Relaxed structures from a DFT study of these cases:
- bulk polar (Pca21) Hf0.5Zr0.5O2; ordered alloy, stress-free
- bulk fcc Rh; stress-free
- a shorted capacitor of polar (Pca21) Hf0.5Zr0.5O2 (111) between Rh(111) electrodes; 6 cation planes thick, ordered alloy, fcc Rh strained to fit the film, abrupt single-domain model

They can include metastable forms, forms that only their symmetry keeps from distorting, and reference structures, such as a clean host or a free molecule. Many lattices were held, and may come from another functional. Learned potentials proposed many of the starting structures, and made any amorphous part.

A periodic stack of film and electrode (12 Hf, 47 O, 35 Rh and 12 Zr atoms), relaxed in r2SCAN+rVV10 with its third lattice vector free:
106
Lattice="-3.4862 6.227 0 -7.2698 0 0 1.8748 -2.5119 28.9499" pbc="T T T"
Hf -8.877 3.251 0.149
O -3.454 2.029 0.505
O -8.951 5.409 0.925
O -6.87 2.956 0.977
O -0.553 0.41 1.72
O -4.536 3.77 1.954
O -3.258 0.028 2.083
O -1.795 3.232 2.262
Hf -3.487 2.072 2.731
O -5.403 1.184 2.821
Zr -7.209 2.117 2.865
Zr -8.598 5.299 2.97
Hf -5.092 5.373 3.06
O -6.879 4.138 3.517
O -1.68 1.248 3.818
O -3.145 5.126 3.895
O -4.016 2.554 4.644
O -4.54 -0.383 4.996
O -6.771 2.144 5.086
O -5.285 5.366 5.206
Hf -6.938 4.166 5.709
O -8.887 3.312 5.757
Zr -3.423 4.249 5.819
Zr -1.336 1.181 5.912
Hf -5.095 1.277 5.997
O -6.891 0.031 6.486
O -5.148 3.377 6.734
O -3.156 1.048 6.843
O -7.438 4.612 7.65
O -8.072 1.711 7.975
O -2.984 4.27 8.036
O -5.3 1.246 8.122
O -1.627 -0.748 8.652
Hf -6.958 0.05 8.717
Zr -3.437 0.163 8.758
Zr -4.896 3.317 8.831
Hf -8.569 3.406 8.943
O -3.136 2.164 9.485
O -5.149 -0.699 9.677
O -6.66 2.962 9.809
O -4.382 3.954 10.705
O -0.031 0.308 10.841
O -3.046 0.049 10.958
O -8.751 3.454 11.058
Hf -3.243 2.419 11.588
Zr -4.767 -0.739 11.783
O -5.042 1.45 11.826
Zr -7.037 2.211 11.789
Hf -1.432 -0.788 12.036
O -6.658 4.213 12.43
O -1.597 1.407 12.593
O -3.391 4.097 12.885
O -4.604 -0.352 13.808
O -6.683 2.017 13.875
O -1.772 -0.659 14.075
O -8.658 3.418 14.545
Hf -6.844 4.277 14.704
Zr -1.228 1.284 14.798
Zr -3.264 4.122 14.975
Hf -5.171 1.172 15.058
O -3.199 1.744 15.075
O -6.916 -0.076 15.317
O -5.111 3.276 15.276
Rh -3.385 -1.076 17.292
Rh -0.631 -0.166 17.317
Rh -2.776 1.59 17.29
Rh -7.395 2.501 17.379
Rh -4.83 3.401 17.385
Rh -5.35 0.678 17.548
Rh -2.113 4.264 17.485
Rh -1.756 -1.326 19.497
Rh -1.198 1.323 19.512
Rh -3.232 3.103 19.529
Rh -6.429 -0.479 19.626
Rh -3.761 0.445 19.565
Rh -5.841 2.218 19.593
Rh -7.828 3.998 19.601
Rh -0.216 -1.632 21.723
Rh -4.864 -0.741 21.743
Rh -2.238 0.164 21.706
Rh -6.909 1.044 21.74
Rh -4.272 1.941 21.731
Rh -1.669 2.821 21.735
Rh -6.307 3.715 21.739
Rh -3.296 -1.004 23.838
Rh 1.341 -1.926 23.934
Rh -0.675 -0.112 23.919
Rh -5.369 0.738 23.898
Rh -2.713 1.666 23.897
Rh -7.387 2.55 23.935
Rh -4.767 3.424 23.889
Rh -1.751 -1.295 26.003
Rh -3.748 0.493 25.986
Rh -5.824 2.236 25.983
Rh -4.296 -2.119 26.091
Rh -6.418 -0.467 26.063
Rh -1.199 1.372 26.091
Rh -3.245 3.11 26.105
O -5.846 1.946 27.942
O 0.834 -0.891 28.099
O -3.707 -1.409 28.185
O -1.353 1.692 28.195
O -3.528 2.833 28.565
Zr -3.263 0.685 28.815
Hf -8.866 3.692 28.785
Zr -1.913 -2.502 28.862
